Relaxed structures: C2/m NbSb2(20-1) on R-3m AgScO2(01-12)

4 cells of NbSb2(20-1) on 5 of AgScO2(01-12), with [010] along [20-2-1]; the film is strained by −1.2% and −2.1% in the plane and +1.2% along its normal. The learned potential PET-MAD placed the film on the substrate, for up to three pairs of terminations. DFT then relaxed up to 6 Å on each side of the interface, with the rest of the substrate held and the rest of the film rigid, and the same atoms of each slab alone.

The interface (35 Ag, 24 Nb, 70 O, 48 Sb and 35 Sc atoms), relaxed in r2SCAN+rVV10:
212
Lattice="3.1994 6.4604 0 -12.7975 6.4604 0 0 0 46.08" pbc="T T F"
O -6.4 3.623 6.928
O -3.201 3.623 6.928
O -0.001 3.623 6.928
O -9.599 10.083 6.928
O -6.4 10.083 6.928
Ag -3.2 1.649 7.508
Ag -0.001 1.649 7.508
Sc -7.997 4.682 7.518
Sc -4.798 4.682 7.518
Sc -1.598 4.682 7.518
Sc 1.601 4.682 7.518
Ag -9.599 8.11 7.508
Ag -6.4 8.11 7.508
Ag -3.2 8.11 7.508
Sc -7.997 11.142 7.518
O -9.598 6.079 7.953
O -6.399 6.079 7.953
O -3.199 6.079 7.953
O 0 6.079 7.953
O -9.598 12.54 7.953
O -7.998 4.469 9.531
O -4.799 4.469 9.531
O -1.599 4.469 9.531
O 1.6 4.469 9.531
O -7.998 10.929 9.531
Sc -9.598 5.757 10.037
Sc -6.399 5.757 10.037
Sc -3.2 5.757 10.037
Sc 0 5.757 10.037
Sc -9.598 12.217 10.037
Ag -4.798 2.486 10.113
Ag -1.599 2.486 10.113
Ag -11.197 8.946 10.113
Ag -7.998 8.946 10.113
Ag -4.798 8.946 10.113
O -11.197 6.96 10.648
O -7.997 6.96 10.648
O -4.798 6.96 10.648
O -1.599 6.96 10.648
O 1.601 6.96 10.648
O -9.598 5.272 12.107
O -6.399 5.272 12.107
O -3.199 5.272 12.107
O 0 5.272 12.107
O -9.598 11.732 12.107
Ag -6.399 3.292 12.698
Ag -3.199 3.292 12.698
Ag 0 3.292 12.698
Sc -11.198 6.522 12.698
Sc -7.999 6.522 12.698
Sc -4.799 6.522 12.698
Sc -1.6 6.522 12.698
Sc 1.6 6.522 12.698
Ag -9.598 9.752 12.698
Ag -6.399 9.752 12.698
O 0 1.311 13.289
O -9.598 7.772 13.289
O -6.399 7.772 13.289
O -3.199 7.772 13.289
O 0 7.772 13.289
O -11.198 6.064 14.762
O -7.999 6.064 14.762
O -4.799 6.064 14.762
O -1.6 6.064 14.762
O 1.6 6.064 14.762
Sc 0 0.854 15.353
Ag -7.999 4.084 15.353
Ag -4.799 4.084 15.353
Ag -1.6 4.084 15.353
Ag 1.6 4.084 15.353
Sc -9.598 7.314 15.353
Sc -6.399 7.314 15.353
Sc -3.199 7.314 15.353
Sc 0 7.314 15.353
Ag -7.999 10.544 15.353
O -1.6 2.103 15.944
O -11.198 8.564 15.944
O -7.999 8.564 15.944
O -4.799 8.564 15.944
O -1.6 8.564 15.944
O 0 0.396 17.418
O -9.598 6.856 17.418
O -6.399 6.856 17.418
O -3.199 6.856 17.418
O 0 6.856 17.418
Sc -1.6 1.646 18.009
Ag -9.598 4.876 18.009
Ag -6.399 4.876 18.009
Ag -3.199 4.876 18.009
Ag 0 4.876 18.009
Sc -11.198 8.106 18.009
Sc -7.999 8.106 18.009
Sc -4.799 8.106 18.009
Sc -1.6 8.106 18.009
Ag -9.598 11.336 18.009
O -3.199 2.896 18.599
O 0 2.896 18.599
O -9.598 9.356 18.599
O -6.399 9.356 18.599
O -3.199 9.356 18.599
O -1.584 1.149 20.039
O -4.798 7.646 20.069
O -1.631 7.588 20.057
O -11.187 7.659 20.05
O -7.99 7.665 20.056
Sc -0.018 2.421 20.638
Sc -3.213 2.345 20.668
Ag 1.612 5.627 20.714
Ag -11.2 5.694 20.71
Ag -8.001 5.688 20.677
Ag -4.767 5.659 20.711
Sc -9.586 8.878 20.65
Sc -6.38 8.889 20.655
Sc -3.191 8.894 20.664
Ag -1.646 5.619 20.823
O -4.817 10.158 21.244
O -4.743 3.654 21.268
O -8.005 10.165 21.297
O -1.617 3.594 21.435
O 1.589 3.626 21.355
O -3.286 1.744 22.593
O 0.029 1.706 22.575
O -9.491 8.338 22.655
O -6.392 8.489 22.688
O -3.224 8.457 22.667
Ag -6.388 6.46 23.217
Sc -1.618 2.742 23.35
Sc -4.796 3.127 23.299
Sc -11.215 9.361 23.27
Sc -7.954 9.667 23.268
Sc -4.764 9.793 23.296
Ag -9.53 6.318 23.353
Ag -9.669 12.685 23.422
Ag -3.491 6.474 23.488
O -6.325 4.429 23.627
Ag -0.634 6.479 23.993
O -0.001 3.884 24.135
O -9.701 10.627 24.068
O -6.478 10.81 24.199
O -3.041 3.334 24.666
Sb -10.918 7.293 25.841
Sb 1.487 6.969 25.914
Sb -3.691 5.695 26.013
Sb -7.162 5.453 26.148
Sb -5.544 8.51 26.057
Sb -2.269 8.78 26.069
Sb -9.28 10.402 26.108
Sb -0.094 3.85 26.197
Nb -6.608 11.126 26.632
Nb -2.752 3.09 26.69
Nb -1.097 6.356 26.941
Nb -8.271 7.891 26.889
Nb -5.245 4.361 28.044
Nb -10.903 9.213 28.013
Nb -9.242 12.476 27.977
Nb -3.664 7.597 28.158
Sb -0.767 2.04 28.589
Sb -4.742 10.145 28.575
Sb 0.923 5.354 28.658
Sb -6.3 6.896 28.658
Sb -9.829 6.669 28.948
Sb -8.195 9.915 28.947
Sb -2.611 5.036 28.999
Sb -1.002 8.32 29.021
Sb -5.105 4.286 31.006
Sb -3.505 7.516 31.006
Sb -10.704 9.131 31.006
Sb -9.104 12.361 31.006
Sb -1.425 2.447 31.323
Sb 0.175 5.677 31.323
Sb -7.023 7.292 31.323
Sb -5.424 10.522 31.323
Nb -2.477 4.982 31.969
Nb -9.676 6.598 31.969
Nb -0.878 8.213 31.969
Nb -8.076 9.828 31.969
Nb 0.554 1.431 33.148
Nb 2.153 4.661 33.148
Nb -5.045 6.276 33.148
Nb -3.446 9.506 33.148
Sb -0.495 3.972 33.795
Sb -7.694 5.587 33.795
Sb 1.104 7.202 33.795
Sb -6.094 8.817 33.795
Sb -4.013 3.743 34.112
Sb -2.413 6.974 34.112
Sb -9.612 8.589 34.112
Sb -8.012 11.819 34.112
Sb -4.909 6.199 36.095
Sb -12.108 7.814 36.095
Sb -3.31 9.429 36.095
Sb -10.508 11.044 36.095
Sb -1.226 4.354 36.479
Sb -8.425 5.969 36.479
Sb 0.373 7.584 36.479
Sb -6.825 9.199 36.479
Nb -3.883 3.667 37.034
Nb -2.284 6.897 37.034
Nb -9.482 8.512 37.034
Nb -7.883 11.742 37.034
Nb 0.788 3.326 38.171
Nb -6.411 4.941 38.171
Nb 2.387 6.556 38.171
Nb -4.811 8.171 38.171
Sb -1.898 2.661 38.995
Sb -0.299 5.891 38.995
Sb -7.497 7.506 38.995
Sb -5.897 10.736 38.995
Sb -3.828 5.659 39.258
Sb -11.026 7.274 39.258
Sb -2.228 8.889 39.258
Sb -9.427 10.505 39.258

The strained slab of C2/m NbSb2(20-1) alone (24 Nb and 48 Sb atoms), relaxed in r2SCAN+rVV10:
72
Lattice="3.1994 6.4604 0 -12.7975 6.4604 0 0 0 26.88" pbc="T T F"
Sb -3.766 5.581 6.819
Sb -10.964 7.196 6.819
Sb -2.166 8.811 6.819
Sb -9.365 10.426 6.819
Sb -0.074 3.728 6.894
Sb -7.272 5.343 6.894
Sb 1.526 6.958 6.894
Sb -5.672 8.573 6.894
Nb -2.747 3.053 7.774
Nb -1.147 6.283 7.774
Nb -8.346 7.898 7.774
Nb -6.746 11.129 7.774
Nb -5.255 4.315 8.943
Nb -3.655 7.545 8.943
Nb -10.854 9.16 8.943
Nb -9.254 12.39 8.943
Sb -0.734 2.026 9.456
Sb 0.866 5.256 9.456
Sb -6.333 6.872 9.456
Sb -4.733 10.102 9.456
Sb -2.625 5.011 9.885
Sb -9.823 6.626 9.885
Sb -1.025 8.241 9.885
Sb -8.224 9.856 9.885
Sb -5.109 4.234 11.887
Sb -3.509 7.465 11.887
Sb -10.707 9.08 11.887
Sb -9.108 12.31 11.887
Sb -1.428 2.395 12.204
Sb 0.172 5.625 12.204
Sb -7.027 7.241 12.204
Sb -5.427 10.471 12.204
Nb -2.481 4.931 12.851
Nb -9.68 6.546 12.851
Nb -0.881 8.162 12.851
Nb -8.08 9.777 12.851
Nb 0.55 1.379 14.029
Nb 2.15 4.61 14.029
Nb -5.049 6.225 14.029
Nb -3.449 9.455 14.029
Sb -0.499 3.92 14.676
Sb -7.697 5.535 14.676
Sb 1.101 7.15 14.676
Sb -6.098 8.766 14.676
Sb -4.016 3.692 14.993
Sb -2.417 6.922 14.993
Sb -9.615 8.537 14.993
Sb -8.016 11.768 14.993
Sb -4.913 6.147 16.976
Sb -12.111 7.763 16.976
Sb -3.313 9.378 16.976
Sb -10.512 10.993 16.976
Sb -1.23 4.303 17.36
Sb -8.428 5.918 17.36
Sb 0.37 7.533 17.36
Sb -6.829 9.148 17.36
Nb -3.887 3.616 17.915
Nb -2.287 6.846 17.915
Nb -9.486 8.461 17.915
Nb -7.886 11.691 17.915
Nb 0.784 3.274 19.052
Nb -6.415 4.889 19.052
Nb 2.384 6.505 19.052
Nb -4.815 8.12 19.052
Sb -1.902 2.609 19.876
Sb -0.302 5.84 19.876
Sb -7.501 7.455 19.876
Sb -5.901 10.685 19.876
Sb -3.831 5.608 20.14
Sb -11.03 7.223 20.14
Sb -2.232 8.838 20.14
Sb -9.43 10.453 20.14
